Relaxed crystal structures

Co6H (P-3m1), relaxed in r2SCAN:
{"group": "P-3m1", "cell": {"a": 2.502, "c": 12.453}, "sites": [["H", "1a", 0, 0, 0], ["Co", "2d", "1/3", "2/3", 0.0946], ["Co", "2c", 0, 0, 0.2563], ["Co", "2d", "1/3", "2/3", 0.5813]]}

FeCo6 (R-3m), relaxed in r2SCAN:
{"group": "R-3m", "cell": {"a": 3.974, "c": 17.029}, "sites": [["Fe", "3a", 0, 0, 0], ["Co", "6c", 0, 0, 0.1428], ["Co", "6c", 0, 0, 0.286], ["Co", "6c", 0, 0, 0.4296]]}
